Relaxed surfaces of Pd6NiSb (Fm-3m)

Miller indices refer to the conventional cell with roughly a = 7.8 Å. A slab's termination, or an adsorbate's site, needn't be the most stable one. Unless it was free, the lattice is the bulk crystal's, which may come from another functional.

A (111) slab (4 Ni, 24 Pd and 4 Sb atoms, net moment 0.3 μB), relaxed in r2SCAN with the first 16 atoms held:
32
Lattice="5.568 0 0 -2.784 4.822 0 0 0 30.1389" pbc="T T F"
Sb 0 0 11.671
Pd 2.784 0 11.671
Pd -1.392 2.411 11.671
Pd 1.392 2.411 11.671
Pd 1.392 0.804 13.937
Pd 4.176 0.804 13.937
Ni 0 3.215 13.937
Pd 2.784 3.215 13.937
Pd 0 1.607 16.202
Sb 2.784 1.607 16.202
Pd -1.392 4.018 16.202
Pd 1.392 4.018 16.202
Ni 0 0 18.468
Pd 2.784 0 18.468
Pd -1.392 2.411 18.468
Pd 1.392 2.411 18.468
Pd 1.409 0.813 7.177
Pd 4.159 0.813 7.177
Sb 0 3.215 7.177
Pd 2.784 3.195 7.177
Pd 0 1.606 9.408
Ni 2.784 1.607 9.407
Pd -1.393 4.019 9.408
Pd 1.393 4.019 9.408
Pd 1.384 0.799 20.702
Pd 4.184 0.799 20.702
Pd 2.784 3.224 20.702
Sb 0 3.215 20.821
Ni 2.784 1.607 22.85
Pd 0 1.607 23.001
Pd -1.392 4.019 23.001
Pd 1.392 4.019 23.001

A (100) slab (6 Ni, 36 Pd and 6 Sb atoms), relaxed in r2SCAN with the first 16 atoms held:
48
Lattice="5.568 0 0 0 11.1113 0 0 0 24.1119" pbc="T T F"
Pd 1.392 1.395 11.073
Pd 4.176 1.395 11.073
Pd 1.392 4.173 11.073
Pd 4.176 4.173 11.073
Pd 1.392 6.951 11.073
Pd 4.176 6.951 11.073
Pd 1.392 9.729 11.073
Pd 4.176 9.729 11.073
Sb 0 0.012 13.039
Pd 2.784 0.012 13.039
Pd 0 2.79 13.039
Ni 2.784 2.79 13.039
Sb 0 5.568 13.039
Pd 2.784 5.568 13.039
Pd 0 8.346 13.039
Ni 2.784 8.346 13.039
Pd 1.356 1.333 7.224
Pd 4.212 1.333 7.224
Pd 1.366 4.171 7.19
Pd 4.202 4.171 7.19
Pd 1.356 6.889 7.224
Pd 4.212 6.889 7.224
Pd 1.366 9.727 7.19
Pd 4.202 9.727 7.19
Sb 2.784 2.778 8.99
Sb 2.784 8.334 8.99
Ni 0 0.033 9.087
Pd 0 2.789 9.137
Pd 2.784 5.54 9.133
Ni 0 5.588 9.087
Pd 0 8.345 9.137
Pd 2.784 11.095 9.133
Pd 1.402 1.414 15.008
Pd 4.166 1.414 15.008
Pd 1.396 4.173 15.027
Pd 4.172 4.173 15.027
Pd 1.402 6.969 15.008
Pd 4.166 6.969 15.008
Pd 1.396 9.728 15.027
Pd 4.172 9.728 15.027
Ni 0 0.018 16.74
Ni 0 5.573 16.74
Pd 2.784 0.02 16.988
Pd 0 2.772 16.995
Sb 2.784 2.787 16.966
Pd 2.784 5.576 16.988
Pd 0 8.328 16.995
Sb 2.784 8.343 16.966

A (331) slab (6 Ni, 36 Pd and 6 Sb atoms), relaxed in r2SCAN with the first 16 atoms held:
48
Lattice="5.568 0 0 2.784 12.1125 0 0 0 24.2011" pbc="T T F"
Pd 1.392 2.857 10.748
Pd 4.176 2.857 10.748
Pd 2.784 8.913 10.748
Ni 5.568 8.913 10.748
Pd 2.784 5.085 11.65
Sb 5.568 5.085 11.65
Pd 4.176 11.141 11.65
Pd 6.96 11.141 11.65
Pd 2.784 1.257 12.552
Ni 5.568 1.257 12.552
Pd 4.176 7.313 12.552
Pd 6.96 7.313 12.552
Pd 1.392 3.485 13.453
Pd 4.176 3.485 13.453
Sb 2.784 9.542 13.453
Pd 5.568 9.542 13.453
Pd 2.784 0.059 7.252
Pd 1.424 5.948 7.281
Pd 4.144 5.948 7.281
Ni 5.568 0.167 7.488
Pd 1.397 2.308 8.011
Pd 4.171 2.308 8.011
Sb 2.784 8.184 8.063
Pd 5.568 8.259 8.09
Ni 2.784 4.449 8.947
Pd 4.16 10.458 8.88
Pd 6.976 10.458 8.88
Pd 5.568 4.427 8.97
Sb 2.784 0.663 9.76
Pd 5.568 0.621 9.906
Pd 4.183 6.689 9.88
Pd 6.953 6.689 9.88
Ni 2.784 5.728 14.347
Pd 5.568 5.732 14.33
Pd 4.159 11.801 14.309
Pd 6.977 11.801 14.309
Sb 2.784 1.851 15.347
Pd 5.568 1.919 15.265
Pd 4.201 7.987 15.318
Pd 6.935 7.987 15.318
Ni 5.568 10.243 16.023
Pd 1.415 4.137 16.114
Pd 4.153 4.137 16.114
Pd 2.784 10.138 16.114
Pd 2.784 6.341 16.945
Sb 5.568 6.296 16.928
Pd 1.421 0.167 16.954
Pd 4.147 0.167 16.954

A (311) slab (6 Ni, 36 Pd and 6 Sb atoms, net moment 0.4 μB), relaxed in r2SCAN with the first 16 atoms held:
48
Lattice="5.568 0 0 2.784 9.2037 0 0 0 27.3367" pbc="T T F"
Sb 2.784 2.511 11.888
Pd 5.568 2.511 11.888
Pd 4.176 7.113 11.888
Pd 6.96 7.113 11.888
Pd 1.392 0.421 13.075
Pd 4.176 0.421 13.075
Pd 2.784 5.023 13.075
Ni 5.568 5.023 13.075
Pd 1.392 2.933 14.262
Pd 4.176 2.933 14.262
Sb 2.784 7.534 14.262
Pd 5.568 7.534 14.262
Ni 2.784 0.842 15.449
Pd 5.568 0.842 15.449
Pd 4.176 5.444 15.449
Pd 6.96 5.444 15.449
Sb 5.568 1.58 7.197
Pd 2.784 1.86 7.219
Pd 4.153 6.091 7.325
Pd 6.983 6.091 7.325
Pd 5.568 3.963 8.178
Pd 4.171 8.794 8.248
Pd 6.965 8.794 8.248
Ni 2.784 4.191 8.435
Sb 5.568 6.688 9.467
Pd 1.399 2.055 9.555
Pd 4.169 2.055 9.555
Pd 2.784 6.8 9.562
Ni 0 0.002 10.707
Pd 4.192 4.627 10.66
Pd 6.944 4.627 10.66
Pd 5.568 9.149 10.67
Pd 2.784 3.391 16.642
Sb 5.568 3.33 16.68
Pd 4.186 7.953 16.695
Pd 6.95 7.953 16.695
Pd 1.407 1.276 17.759
Pd 4.161 1.276 17.759
Pd 5.568 5.737 17.77
Ni 2.784 5.864 17.801
Pd 1.412 3.725 19.117
Pd 4.156 3.725 19.117
Sb 5.568 8.306 19.069
Pd 2.784 8.509 19.132
Ni 5.568 1.795 19.884
Pd 4.133 6.272 19.985
Pd 7.003 6.272 19.985
Pd 2.784 1.507 20.097
